Relaxed point defects in Zr2ON2 (C2/m)

Each is one defect in a periodic cell, named by the atoms that it adds and removes. Nearby atoms may have rearranged, and its site needn't be the most stable one. Unless it was free, the lattice is the bulk crystal's, which may come from another functional.

One interstitial Cl atom (ClN30O15Zr30, charge -1), loosely relaxed in r2SCAN:
76
Lattice="5.353 1.648 8.105 1.4864 6.592 -8.0986 -6.8394 8.24 -0.0064" pbc="T T T"
Zr -2.935 11.509 -7.14
Zr 0.761 8.265 -6.594
N -4.09 13.188 -5.781
N 0.501 6.612 -5.36
N 0.466 9.92 -5.368
O -1.95 8.241 -5.058
O -2.144 11.307 -4.868
Zr 2.566 6.605 -4.289
Zr -4.267 11.528 -4.307
Zr -1.036 6.599 -3.887
Zr -1.071 9.851 -3.884
Zr -0.998 13.181 -3.76
O -3.509 9.833 -3.055
O -3.411 13.183 -3.106
O 3.358 8.301 -3.039
N 0.987 3.309 -2.813
N 0.991 6.587 -2.8
N 0.981 9.908 -2.811
N -1.291 4.944 -2.422
N -1.267 8.233 -2.395
N -1.294 11.571 -2.331
N -1.306 14.809 -2.318
Zr 0.687 4.935 -1.585
Zr 0.732 8.25 -1.604
Zr -6.083 9.887 -1.622
Zr 0.704 11.516 -1.538
Zr -2.429 6.604 -1.127
Zr 4.326 8.226 -1.104
Zr -2.517 9.948 -1.137
Zr -2.532 13.2 -1.113
N -4.404 6.607 -0.359
N 2.38 4.976 -0.31
N 2.394 8.208 -0.294
N -4.454 9.94 -0.302
N 2.411 11.485 -0.315
O 0.02 3.296 -0.022
O -0.101 6.594 -0.04
O -6.737 8.24 0.017
O 0.044 9.887 0.005
N -2.38 4.829 0.095
N -2.384 8.369 0.112
O 0.122 13.189 0.063
N 4.422 9.839 0.245
N -2.425 11.582 0.243
N 4.438 6.588 0.252
Zr -4.415 8.273 0.978
Zr 2.444 3.326 1.055
Zr 2.484 6.59 1.063
Zr 2.444 9.864 1.053
Zr -0.714 4.984 1.537
Zr -0.703 8.199 1.537
Zr -0.748 11.503 1.532
Zr 6.117 6.585 1.559
Cl -2.774 6.586 1.903
N 1.261 1.699 2.298
N 1.323 4.911 2.259
N 1.325 8.269 2.27
N 1.253 11.487 2.29
N -1.027 9.84 2.74
N -0.995 13.164 2.75
N -0.647 6.585 2.969
O 3.414 6.588 3.036
O 3.409 3.295 3.065
O -3.633 8.461 3.228
Zr 1.044 3.302 3.805
Zr 1.046 9.88 3.813
Zr 1.183 6.594 3.902
Zr 4.305 4.937 4.231
Zr -2.567 9.909 4.232
O 1.982 4.903 4.964
O 1.995 8.276 4.981
N -0.511 9.863 5.284
N -0.446 6.592 5.411
N 4.084 3.282 5.755
Zr -0.779 8.251 6.56
Zr 2.87 4.875 6.975

One interstitial Cl atom (ClN30O15Zr30, charge +1), loosely relaxed in r2SCAN:
76
Lattice="5.353 1.648 8.105 1.4864 6.592 -8.0986 -6.8394 8.24 -0.0064" pbc="T T T"
Zr -2.805 11.552 -7.008
Zr 0.85 8.192 -6.654
N -0.201 6.594 -5.789
N -4.02 13.191 -5.767
N 0.539 9.695 -5.298
O -1.551 11.475 -5.199
O -2.167 8.425 -4.952
Zr -4.407 11.588 -4.288
Zr -1.675 6.553 -4.196
Zr 3.264 6.57 -3.957
Cl 0.807 6.581 -3.909
Zr -0.955 9.792 -3.81
Zr -0.939 13.073 -3.823
O -3.176 12.95 -3.17
O 3.647 8.383 -3.074
O -3.714 9.917 -2.955
N 0.953 3.43 -2.773
N 1.045 9.801 -2.746
N -1.33 5.042 -2.42
N -1.388 14.794 -2.421
N 1.677 6.522 -2.295
N -1.318 8.192 -2.343
N -1.247 11.386 -2.349
Zr -5.967 9.921 -1.671
Zr 0.715 8.228 -1.459
Zr 0.747 11.47 -1.541
Zr 0.584 4.885 -1.369
Zr -2.483 6.598 -1.153
Zr -2.535 9.834 -1.105
Zr -2.453 13.101 -1.05
Zr 4.443 8.246 -1.004
N 2.414 4.833 -0.252
N -4.449 6.566 -0.308
N 2.467 8.266 -0.245
N -4.464 9.829 -0.224
N 2.405 11.587 -0.248
O -0.131 13.164 -0.073
O -0.08 16.396 -0.067
O 0.024 3.257 0.003
O 0.1 6.633 0.07
O 0.143 9.843 0.052
N -2.348 4.96 0.181
N 4.393 6.51 0.221
N 4.437 9.966 0.231
N -2.383 8.211 0.275
N -2.4 11.44 0.252
Zr 2.407 6.543 0.994
Zr 2.474 9.914 1.043
Zr 2.488 3.239 1.107
Zr -4.357 8.193 1.099
Zr 6.098 6.602 1.492
Zr -0.692 8.238 1.54
Zr -0.72 11.581 1.526
Zr -0.911 4.86 1.693
N 1.162 4.842 2.333
N 1.27 11.661 2.339
N 1.348 1.507 2.382
N 1.392 8.239 2.378
N -0.939 9.923 2.745
N -0.919 6.62 2.792
N -1.038 13.226 2.754
O 3.423 3.304 3.068
O 3.185 6.388 3.062
O -3.265 8.205 3.051
Zr 1.074 3.223 3.816
Zr 0.991 6.493 3.808
Zr 0.978 9.952 3.821
Zr 4.287 4.967 4.278
Zr -2.449 9.957 4.269
O 1.915 4.895 5.035
O 1.817 8.239 5.004
N -0.522 6.53 5.345
N -0.544 9.828 5.31
N 4.174 3.344 5.762
Zr -0.801 8.202 6.56
Zr 2.849 4.952 6.983

One interstitial Cl atom (ClN30O15Zr30, charge +3), loosely relaxed in r2SCAN:
76
Lattice="5.353 1.648 8.105 1.4864 6.592 -8.0986 -6.8394 8.24 -0.0064" pbc="T T T"
Zr -2.923 11.541 -7.133
Zr 0.705 8.302 -6.598
N -4.004 13.232 -5.705
N 0.477 6.672 -5.4
N 0.42 10.01 -5.441
O -1.951 8.302 -5.093
O -2.162 11.455 -5.058
Zr -4.418 11.439 -4.362
Zr 2.386 6.762 -4.349
Zr -1.953 13.216 -3.993
Zr -1.106 9.958 -3.899
Zr -1.04 6.675 -3.847
O -3.454 9.86 -3.124
O -3.725 13.234 -2.979
N 0.891 6.596 -2.887
O 3.01 8.324 -2.932
N 0.938 3.209 -2.827
N 0.843 9.983 -2.824
N -1.279 4.937 -2.368
N -1.434 11.676 -2.426
N -1.336 14.759 -2.432
N -1.232 8.315 -2.337
Zr 0.841 4.941 -1.719
Zr 0.869 8.282 -1.741
Zr -6.128 9.853 -1.594
Zr 0.463 11.56 -1.47
Zr 4.243 8.279 -1.167
Zr -2.548 9.889 -1.156
Zr -2.388 6.628 -1.048
Zr -2.484 13.219 -1.037
N 2.37 11.567 -0.384
N 2.371 4.95 -0.259
N -4.416 6.618 -0.333
N -4.466 9.921 -0.281
N 2.301 8.287 -0.206
O -0.076 3.279 -0.102
O -0.058 6.579 -0.074
O -0.03 9.986 -0.071
O -6.753 8.217 0.005
O -0.101 13.262 -0.006
N 4.417 6.673 0.236
N 4.408 9.894 0.18
N -2.402 11.53 0.173
N -2.428 4.944 0.276
N -2.404 8.29 0.29
Zr -4.392 8.272 1.006
Zr 2.495 9.968 1.039
Zr 2.525 3.299 1.108
Zr 2.477 6.605 1.06
Zr -0.524 4.812 1.223
Zr -0.468 8.426 1.199
Zr 6.088 6.636 1.541
Zr -0.947 11.537 1.652
N 1.219 1.817 2.337
N 1.342 4.973 2.299
N 1.163 11.508 2.265
N 1.307 8.141 2.377
Cl -1.353 6.667 2.748
N -0.923 9.742 2.708
N -0.974 13.268 2.761
O 3.804 3.247 2.872
O 3.515 6.586 3.044
O -3.658 8.428 3.093
Zr 0.868 3.445 3.825
Zr 1.066 9.854 3.798
Zr 1.582 6.638 3.941
Zr -2.417 9.807 4.195
Zr 4.344 4.88 4.255
N -0.239 5.763 4.76
O 2.159 4.828 4.931
O 2.171 8.377 4.977
N -0.474 9.816 5.31
N 0.005 6.715 5.519
N 4.065 3.155 5.708
Zr -0.89 8.34 6.683
Zr 2.885 4.968 6.988

One interstitial Cl atom (ClN30O15Zr30, atomic moments summing to 0.8 μB), loosely relaxed in r2SCAN:
76
Lattice="5.353 1.648 8.105 1.4864 6.592 -8.0986 -6.8394 8.24 -0.0064" pbc="T T T"
Zr -2.927 11.508 -7.147
Zr 0.763 8.256 -6.591
N -4.064 13.185 -5.799
N 0.514 6.603 -5.36
N 0.466 9.91 -5.361
O -1.957 8.231 -5.061
O -2.14 11.335 -4.878
Zr 2.557 6.611 -4.287
Zr -4.275 11.525 -4.309
Zr -1.021 6.601 -3.884
Zr -1.087 9.853 -3.879
Zr -1.128 13.183 -3.76
O -3.494 9.834 -3.072
O -3.418 13.183 -3.102
O 3.359 8.302 -3.044
N 0.988 3.31 -2.807
N 0.99 6.589 -2.794
N 0.973 9.909 -2.814
N -1.29 4.945 -2.419
N -1.269 8.235 -2.397
N -1.306 11.56 -2.319
N -1.308 14.819 -2.311
Zr 0.686 4.938 -1.576
Zr 0.728 8.25 -1.6
Zr -6.09 9.889 -1.624
Zr 0.704 11.52 -1.567
Zr -2.414 6.6 -1.127
Zr 4.328 8.225 -1.105
Zr -2.531 9.952 -1.14
Zr -2.529 13.197 -1.083
N -4.397 6.59 -0.375
N 2.382 4.973 -0.301
N 2.396 8.209 -0.295
N -4.463 9.94 -0.302
N 2.403 11.486 -0.333
O 0.024 3.313 0.005
O -0.1 6.59 -0.015
O -6.716 8.227 0.009
O 0.056 9.859 0.029
O 0.115 13.179 0.027
N -2.378 4.82 0.105
N -2.386 8.37 0.102
N 4.425 9.841 0.244
N 4.441 6.591 0.26
N -2.428 11.573 0.256
Zr -4.425 8.264 0.964
Zr 2.445 9.866 1.042
Zr 2.44 3.321 1.059
Zr 2.485 6.593 1.051
Zr 6.135 6.589 1.543
Zr -0.706 8.249 1.53
Zr -0.737 11.517 1.525
Zr -0.722 4.942 1.55
Cl -2.692 6.604 1.886
N 1.263 1.7 2.298
N 1.298 4.944 2.272
N 1.305 8.237 2.278
N 1.264 11.487 2.284
N -1.025 9.85 2.738
N -0.98 13.17 2.746
O 3.422 6.587 3.037
O 3.397 3.303 3.069
N -0.755 6.583 3.155
O -3.639 8.44 3.234
Zr 1.048 3.297 3.815
Zr 1.058 9.885 3.809
Zr 1.264 6.596 3.88
Zr 4.321 4.938 4.233
Zr -2.579 9.912 4.23
O 1.996 4.913 4.957
O 2.007 8.267 4.974
N -0.437 6.588 5.321
N -0.509 9.868 5.273
N 4.082 3.28 5.756
Zr -0.773 8.264 6.528
Zr 2.872 4.873 6.973

One interstitial Cl atom (ClN30O15Zr30, charge +2, atomic moments summing to 0.7 μB), loosely relaxed in r2SCAN:
76
Lattice="5.353 1.648 8.105 1.4864 6.592 -8.0986 -6.8394 8.24 -0.0064" pbc="T T T"
Zr -2.911 11.539 -7.129
Zr 0.708 8.306 -6.58
N -3.995 13.239 -5.713
N 0.481 6.666 -5.397
N 0.398 10.028 -5.445
O -1.942 8.283 -5.085
O -2.155 11.465 -5.041
Zr -4.411 11.451 -4.359
Zr 2.402 6.778 -4.345
Zr -1.915 13.216 -3.955
Zr -1.121 9.935 -3.887
Zr -1.053 6.641 -3.843
O -3.432 9.856 -3.13
O -3.709 13.228 -2.986
N 0.901 6.575 -2.89
O 3.034 8.337 -2.937
N 0.951 3.189 -2.823
N 0.789 9.884 -2.83
N -1.432 11.671 -2.402
N -1.362 14.797 -2.405
N -1.242 4.933 -2.339
N -1.267 8.27 -2.318
Zr 0.86 4.916 -1.717
Zr 0.837 8.234 -1.718
Zr -6.134 9.823 -1.577
Zr 0.533 11.568 -1.531
Zr 4.259 8.272 -1.165
Zr -2.4 6.632 -1.058
Zr -2.537 9.908 -1.143
Zr -2.463 13.224 -1.01
N 2.38 11.552 -0.368
N 2.387 4.961 -0.251
N -4.422 6.621 -0.319
N -4.462 9.936 -0.278
N 2.316 8.29 -0.215
O -0.067 3.293 -0.09
O -0.042 6.596 -0.071
O -0.054 9.993 -0.088
O -6.74 8.231 0.004
O -0.101 13.255 -0.034
N 4.421 9.896 0.187
N -2.412 11.54 0.2
N -2.428 4.947 0.271
N 4.422 6.678 0.263
N -2.415 8.299 0.284
Zr -4.399 8.275 0.999
Zr 2.509 9.956 1.045
Zr 2.516 3.31 1.13
Zr 2.485 6.618 1.071
Zr -0.533 4.824 1.23
Zr -0.479 8.449 1.188
Zr 6.137 6.658 1.511
Zr -0.929 11.562 1.643
N 1.34 4.985 2.293
N 1.176 11.514 2.267
N 1.215 1.843 2.353
N 1.304 8.163 2.36
Cl -1.385 6.704 2.697
N -0.928 9.766 2.701
N -0.965 13.293 2.753
O 3.805 3.268 2.885
O 3.482 6.589 3.077
O -3.665 8.432 3.109
Zr 1.062 9.852 3.795
Zr 0.828 3.483 3.875
Zr 1.485 6.626 3.92
Zr -2.429 9.831 4.191
Zr 4.347 4.899 4.259
N -0.255 5.634 4.702
O 2.19 4.849 4.936
O 2.148 8.338 4.987
N -0.474 9.839 5.292
N -0.089 6.715 5.427
N 4.065 3.163 5.715
Zr -0.837 8.265 6.59
Zr 2.89 4.968 6.986

One interstitial Ag atom (AgN30O15Zr30, charge +1), loosely relaxed in r2SCAN:
76
Lattice="5.353 1.648 8.105 1.4864 6.592 -8.0986 -6.8394 8.24 -0.0064" pbc="T T T"
Zr -3.104 11.457 -7.173
Zr 0.732 8.244 -6.53
N -4.072 13.181 -5.784
N 0.497 6.591 -5.322
N 0.492 9.923 -5.346
O -1.915 8.251 -5.027
O -2.04 11.516 -4.899
Zr 2.577 6.587 -4.274
Zr -4.26 11.54 -4.265
Zr -1.063 6.592 -3.854
Zr -1.087 9.891 -3.875
Zr -1.026 13.176 -3.665
O 3.412 8.256 -3.088
O -3.4 9.871 -3.098
O -3.436 13.182 -3.045
N 0.974 3.307 -2.807
N 0.989 6.598 -2.808
N 0.963 9.884 -2.812
N -1.301 4.952 -2.331
N -1.305 8.23 -2.328
N -1.305 11.545 -2.274
N -1.316 14.823 -2.281
Zr 0.726 4.957 -1.596
Zr 0.719 8.227 -1.59
Zr -6.155 9.921 -1.6
Zr 0.71 11.49 -1.551
Zr -2.496 6.595 -1.115
Zr 4.33 8.238 -1.102
Zr -2.474 9.896 -1.076
Zr -2.542 13.184 -1.056
N -4.473 6.597 -0.356
N 2.398 8.228 -0.279
N -4.452 9.974 -0.347
N 2.408 11.451 -0.321
N 2.375 4.958 -0.25
O -0.043 3.318 -0.023
O -0.021 6.598 -0.034
O -6.732 8.265 0.028
O -0.018 9.867 -0.013
O 0.118 13.144 0.08
N -2.477 4.916 0.273
N 4.443 6.595 0.274
N -2.481 8.279 0.275
N 4.441 9.857 0.263
N -2.415 11.553 0.28
Zr -4.585 8.327 0.917
Zr 2.484 3.306 1.088
Zr 2.504 6.601 1.086
Zr 2.499 9.868 1.079
Zr -0.588 4.897 1.483
Zr -0.585 8.286 1.487
Zr 6.106 6.581 1.585
Zr -0.75 11.531 1.573
Ag -2.732 6.592 1.776
N 1.282 1.671 2.296
N 1.346 4.93 2.334
N 1.354 8.259 2.324
N 1.286 11.515 2.307
N -0.861 6.591 2.826
N -0.995 9.846 2.756
N -0.999 13.174 2.784
O 3.42 3.28 3.085
O 3.41 6.594 3.088
O -3.531 8.267 3.193
Zr 1.058 3.301 3.854
Zr 1.071 6.589 3.863
Zr 1.063 9.898 3.851
Zr -2.573 9.884 4.214
Zr 4.271 4.947 4.252
O 1.944 4.943 5.01
O 1.939 8.246 5
N -0.521 9.907 5.289
N -0.501 6.583 5.366
N 4.032 3.297 5.77
Zr -0.776 8.274 6.522
Zr 2.895 4.936 7.037

One interstitial Ag atom (AgN30O15Zr30, charge +3), loosely relaxed in r2SCAN:
76
Lattice="5.353 1.648 8.105 1.4864 6.592 -8.0986 -6.8394 8.24 -0.0064" pbc="T T T"
Zr -3.064 11.483 -7.198
Zr 0.751 8.232 -6.537
N -4.025 13.179 -5.818
N 0.531 6.572 -5.335
N 0.521 9.904 -5.337
O -1.891 8.244 -5.017
O -2.047 11.529 -4.9
Zr 2.552 6.608 -4.288
Zr -4.281 11.52 -4.291
Zr -1.093 9.888 -3.878
Zr -1.005 6.603 -3.848
Zr -1.367 13.185 -3.643
O 3.428 8.253 -3.101
O -3.383 9.872 -3.114
O -3.447 13.182 -3.033
N 0.988 3.302 -2.806
N 0.994 6.606 -2.799
N 0.958 9.888 -2.832
N -1.28 4.954 -2.321
N -1.291 8.23 -2.303
N -1.311 14.849 -2.259
N -1.299 11.523 -2.24
Zr 0.761 11.536 -1.705
Zr 0.765 4.951 -1.592
Zr 0.747 8.246 -1.59
Zr -6.123 9.892 -1.601
Zr -2.467 6.597 -1.105
Zr 4.369 8.246 -1.111
Zr -2.455 9.879 -1.067
Zr -2.49 13.174 -0.958
N -4.468 6.577 -0.422
N 2.404 11.487 -0.383
N 2.412 4.936 -0.256
N 2.43 8.249 -0.309
N -4.429 9.943 -0.344
O -0.015 3.346 0.021
O -6.718 8.243 -0.02
O 0.016 9.834 0.007
O 0.122 13.148 -0.045
O 0.065 6.592 0.075
N -2.446 4.932 0.32
N 4.449 6.608 0.295
N -2.449 8.24 0.319
N 4.463 9.885 0.256
N -2.394 11.519 0.311
Zr -4.555 8.279 0.911
Zr 2.495 6.612 1.025
Zr 2.528 9.892 1.042
Zr 2.509 3.283 1.091
Zr -0.522 4.823 1.495
Zr 6.154 6.594 1.533
Zr -0.517 8.363 1.474
Zr -0.682 11.537 1.526
Ag -2.522 6.588 1.846
N 1.297 1.661 2.291
N 1.394 4.926 2.327
N 1.403 8.265 2.304
N 1.334 11.518 2.279
N -0.959 9.871 2.742
N -0.951 13.173 2.747
O 3.421 3.287 3.108
O 3.443 6.59 3.104
O -3.54 8.254 3.182
N -0.771 6.574 3.319
Zr 1.1 3.29 3.849
Zr 1.356 6.585 3.834
Zr 1.117 9.903 3.829
Zr 4.353 4.933 4.244
Zr -2.571 9.894 4.193
N -0.658 6.603 4.845
O 1.922 4.946 5.044
O 1.938 8.252 5.018
N -0.514 9.912 5.249
N 4.06 3.303 5.768
Zr -0.741 8.269 6.378
Zr 2.929 4.95 7.035

One interstitial Ag atom (AgN30O15Zr30, charge -1), relaxed in r2SCAN:
76
Lattice="5.353 1.648 8.105 1.4864 6.592 -8.0986 -6.8394 8.24 -0.0064" pbc="T T T"
Zr -2.885 11.571 -7.016
Zr 0.76 8.186 -6.534
N -3.936 13.18 -5.837
N 0.253 6.579 -5.443
N 0.497 9.845 -5.314
O -2.03 8.301 -5.032
O -1.873 11.52 -4.98
Zr 2.846 6.632 -4.207
Zr -3.963 11.499 -4.189
Ag 0.775 4.922 -4.069
Zr -1.321 6.619 -3.9
Zr -1.024 9.857 -3.8
Zr -0.985 13.184 -3.815
O 3.533 8.302 -3.074
O -3.298 9.814 -3.069
O -3.149 13.194 -3.103
N 1.01 9.858 -2.773
N 1.244 3.297 -2.679
N 1.202 6.586 -2.698
N -1.396 4.944 -2.272
N -1.277 8.196 -2.334
N -1.265 11.489 -2.298
N -1.244 14.877 -2.305
Zr 0.737 8.196 -1.572
Zr -6.095 9.937 -1.581
Zr 0.743 11.5 -1.549
Zr 0.674 4.942 -1.409
Zr -2.452 6.556 -1.089
Zr 4.375 8.266 -1.058
Zr -2.413 13.175 -1.055
Zr -2.443 9.858 -1.041
N 2.445 4.93 -0.288
N -4.407 6.573 -0.342
N 2.422 8.261 -0.284
N -4.419 9.874 -0.281
N 2.416 11.554 -0.291
O -0.028 3.327 -0.025
O 0.044 6.573 0.007
O -6.798 8.212 0.006
O -0.001 9.884 -0.009
O -0.026 13.197 -0.02
N -2.416 4.962 0.331
N 4.412 6.606 0.273
N -2.403 8.214 0.29
N 4.438 9.902 0.274
N -2.403 11.512 0.276
Zr 2.437 6.596 1.045
Zr 2.473 9.911 1.041
Zr 2.487 3.273 1.053
Zr -4.374 8.197 1.058
Zr -0.663 14.831 1.384
Zr -0.723 8.277 1.54
Zr -0.769 4.92 1.6
Zr -0.716 11.581 1.564
N 1.29 1.606 2.341
N 1.268 4.901 2.295
N 1.282 8.288 2.286
N 1.3 11.586 2.341
N -1.248 13.191 2.649
N -0.955 6.613 2.771
N -0.991 9.918 2.763
O 3.311 3.225 3.083
O 3.168 6.594 3.103
O -3.377 8.249 3.104
Zr 1.045 3.286 3.806
Zr 1.016 6.597 3.807
Zr 1.052 9.912 3.795
Zr 4.012 4.906 4.202
Zr -2.51 9.899 4.283
O 1.909 4.936 4.988
O 1.907 8.259 4.977
N -0.505 6.572 5.319
N -0.472 9.93 5.302
N 4.079 3.332 5.76
Zr -0.693 8.266 6.484
Zr 2.903 4.985 7.036

One interstitial Ag atom (AgN30O15Zr30, atomic moments summing to 0.7 μB), relaxed in r2SCAN:
76
Lattice="5.353 1.648 8.105 1.4864 6.592 -8.0986 -6.8394 8.24 -0.0064" pbc="T T T"
Zr -2.88 11.563 -7.024
Zr 0.76 8.187 -6.539
N -3.965 13.175 -5.81
N 0.255 6.58 -5.441
N 0.497 9.844 -5.316
O -2.03 8.297 -5.028
O -1.87 11.519 -4.989
Zr 2.835 6.644 -4.202
Zr -3.962 11.484 -4.175
Ag 0.775 4.914 -4.071
Zr -1.314 6.633 -3.909
Zr -1.016 9.856 -3.805
Zr -0.989 13.189 -3.814
O 3.533 8.298 -3.078
O -3.291 9.814 -3.074
O -3.164 13.195 -3.106
N 1.007 9.863 -2.773
N 1.258 3.298 -2.672
N 1.212 6.588 -2.695
N -1.371 4.947 -2.296
N -1.275 8.187 -2.34
N -1.262 11.498 -2.31
N -1.239 14.87 -2.313
Zr 0.74 8.198 -1.568
Zr -6.095 9.938 -1.575
Zr 0.739 11.503 -1.546
Zr 0.683 4.944 -1.403
Zr -2.459 6.564 -1.082
Zr 4.38 8.264 -1.062
Zr -2.422 13.173 -1.051
Zr -2.439 9.862 -1.043
N 2.444 4.932 -0.273
N -4.412 6.577 -0.321
N 2.425 8.264 -0.279
N -4.416 9.868 -0.276
N 2.419 11.555 -0.28
O -0.017 3.325 -0.022
O 0.045 6.574 0.011
O -6.807 8.212 0.002
O 0 9.885 -0.008
O -0.026 13.196 -0.021
N -2.412 4.956 0.311
N 4.411 6.607 0.26
N -2.404 8.214 0.279
N 4.435 9.906 0.267
N -2.406 11.512 0.272
Zr 2.443 6.601 1.042
Zr 2.469 9.908 1.045
Zr 2.479 3.274 1.054
Zr -4.371 8.207 1.055
Zr -0.67 14.829 1.376
Zr -0.719 8.276 1.539
Zr -0.763 4.921 1.599
Zr -0.719 11.578 1.561
N 1.288 1.599 2.342
N 1.265 4.909 2.304
N 1.279 8.28 2.298
N 1.298 11.595 2.348
N -1.263 13.188 2.645
N -0.964 6.612 2.77
N -0.989 9.914 2.765
O 3.307 3.227 3.084
O 3.182 6.598 3.106
O -3.384 8.255 3.103
Zr 1.035 3.284 3.806
Zr 1.018 6.594 3.806
Zr 1.047 9.912 3.799
Zr 4.01 4.894 4.19
Zr -2.503 9.9 4.282
O 1.911 4.929 4.989
O 1.903 8.259 4.986
N -0.499 6.573 5.321
N -0.472 9.932 5.304
N 4.081 3.34 5.753
Zr -0.697 8.267 6.485
Zr 2.902 4.977 7.036

One interstitial Ag atom (AgN30O15Zr30, charge +2, atomic moments summing to 0.8 μB), loosely relaxed in r2SCAN:
76
Lattice="5.353 1.648 8.105 1.4864 6.592 -8.0986 -6.8394 8.24 -0.0064" pbc="T T T"
Zr -3.137 11.419 -7.163
Zr 0.733 8.249 -6.53
N -4.066 13.179 -5.783
N 0.509 6.594 -5.323
N 0.501 9.917 -5.34
O -1.915 8.238 -5.035
O -2.041 11.507 -4.887
Zr 2.574 6.576 -4.269
Zr -4.258 11.538 -4.253
Zr -1.053 6.597 -3.866
Zr -1.089 9.879 -3.879
Zr -1.035 13.161 -3.678
O 3.425 8.241 -3.096
O -3.408 9.864 -3.104
O -3.432 13.186 -3.041
N 0.968 3.31 -2.808
N 0.991 6.591 -2.809
N 0.971 9.877 -2.812
N -1.304 4.959 -2.308
N -1.305 8.227 -2.331
N -1.301 11.536 -2.275
N -1.296 14.829 -2.284
Zr 0.729 4.955 -1.589
Zr 0.719 8.218 -1.592
Zr -6.159 9.921 -1.606
Zr 0.715 11.479 -1.559
Zr -2.463 6.613 -1.138
Zr 4.323 8.241 -1.1
Zr -2.476 9.909 -1.086
Zr -2.542 13.187 -1.055
N -4.461 10.008 -0.352
N -4.444 6.595 -0.342
N 2.393 8.224 -0.273
N 2.422 11.447 -0.328
N 2.373 4.967 -0.235
O -0.081 3.323 -0.032
O -0.052 6.602 -0.042
O -6.712 8.263 0.028
O -0.017 9.873 -0.016
O 0.132 13.156 0.07
N -2.485 4.935 0.321
N 4.452 6.598 0.271
N -2.487 8.308 0.261
N 4.443 9.852 0.268
N -2.41 11.565 0.28
Zr -4.618 8.374 0.901
Zr 2.499 3.319 1.097
Zr 2.513 6.608 1.095
Zr 2.499 9.863 1.079
Zr -0.587 4.886 1.486
Zr -0.599 8.3 1.465
Zr 6.108 6.582 1.593
Zr -0.752 11.53 1.574
Ag -2.799 6.612 1.722
N 1.298 1.669 2.294
N 1.33 8.236 2.334
N 1.29 11.508 2.299
N 1.336 4.952 2.354
N -0.951 6.584 2.795
N -0.989 9.847 2.759
N -0.992 13.172 2.785
O 3.43 3.285 3.09
O 3.427 6.595 3.096
O -3.493 8.226 3.187
Zr 1.067 3.301 3.865
Zr 1.083 6.586 3.876
Zr 1.056 9.888 3.854
Zr -2.557 9.876 4.217
Zr 4.276 4.948 4.252
O 1.956 4.951 5.016
O 1.944 8.239 5.008
N -0.502 6.581 5.342
N -0.523 9.895 5.299
N 4.025 3.301 5.782
Zr -0.776 8.255 6.541
Zr 2.92 4.94 7.042

One interstitial C atom (CN30O15Zr30, charge +2), loosely relaxed in r2SCAN:
76
Lattice="5.353 1.648 8.105 1.4864 6.592 -8.0986 -6.8394 8.24 -0.0064" pbc="T T T"
Zr -2.928 11.554 -7.032
Zr 0.752 8.242 -6.524
N -3.99 13.185 -5.756
N 0.521 6.548 -5.35
N 0.537 9.885 -5.313
O -1.805 11.541 -5.055
O -1.883 8.214 -5.018
Zr 2.566 6.582 -4.274
C -5.745 11.555 -4.32
Zr -3.633 11.556 -4.02
Zr -1.031 6.578 -3.878
Zr -0.963 9.819 -3.817
Zr -0.968 13.274 -3.815
O 3.425 8.226 -3.076
O -3.299 9.778 -3.056
O -3.279 13.333 -3.05
N 0.861 3.339 -2.971
N 0.996 6.552 -2.791
N 0.983 9.885 -2.761
N -1.36 11.543 -2.369
N -1.374 4.997 -2.33
N -1.256 8.183 -2.335
N -1.19 14.893 -2.311
Zr 0.754 8.206 -1.572
Zr 0.638 5.002 -1.503
Zr -6.197 9.899 -1.519
Zr 0.708 11.539 -1.544
Zr -2.509 6.604 -1.097
Zr 4.362 8.255 -1.071
Zr -2.415 9.903 -1.019
Zr -2.415 13.229 -1.012
N 2.422 4.954 -0.332
N 2.405 8.258 -0.26
N -4.422 9.926 -0.323
N 2.391 11.528 -0.283
N -4.453 6.633 -0.247
O -0.026 3.33 -0.05
O 0.014 0.036 -0.018
O 0.034 6.56 -0.03
O -0.086 9.96 -0.004
O 0.038 13.177 0.04
N -2.438 4.97 0.281
N 4.438 6.615 0.327
N -2.396 8.245 0.261
N 4.436 9.893 0.29
N -2.403 11.575 0.323
Zr 2.454 3.322 1.047
Zr 2.447 6.6 1.055
Zr -4.333 8.278 1.07
Zr 2.505 9.895 1.104
Zr -0.575 14.913 1.422
Zr -0.641 11.522 1.513
Zr -0.764 4.97 1.576
Zr -0.724 8.292 1.554
N 1.286 1.638 2.305
N 1.275 4.959 2.296
N 1.277 8.306 2.319
N 1.361 11.555 2.326
N -0.961 6.644 2.767
N -1.002 9.947 2.763
N -1.292 13.242 2.799
O 3.28 3.294 3.121
O 3.248 6.67 3.137
O -3.397 8.283 3.08
Zr 1.045 3.283 3.822
Zr 1.025 6.642 3.812
Zr 1.043 9.943 3.824
Zr 3.934 4.975 4.291
Zr -2.583 9.932 4.253
O 1.893 4.964 5.001
O 1.689 8.291 5.125
N -0.519 6.567 5.307
N -0.53 10.035 5.281
N 3.988 3.324 5.798
Zr -0.595 8.304 6.419
Zr 2.855 4.961 7.096
